Relaxed crystal structures

Ti5Sb3 (P63/mcm), relaxed in PBE:
{"group": "P6_3/mcm", "cell": {"a": 8.057, "c": 5.444}, "sites": [["Ti", "6g", 0.2545, 0, 0.25], ["Ti", "4d", "1/3", "2/3", 0], ["Sb", "6g", 0.6151, 0, 0.25]]}
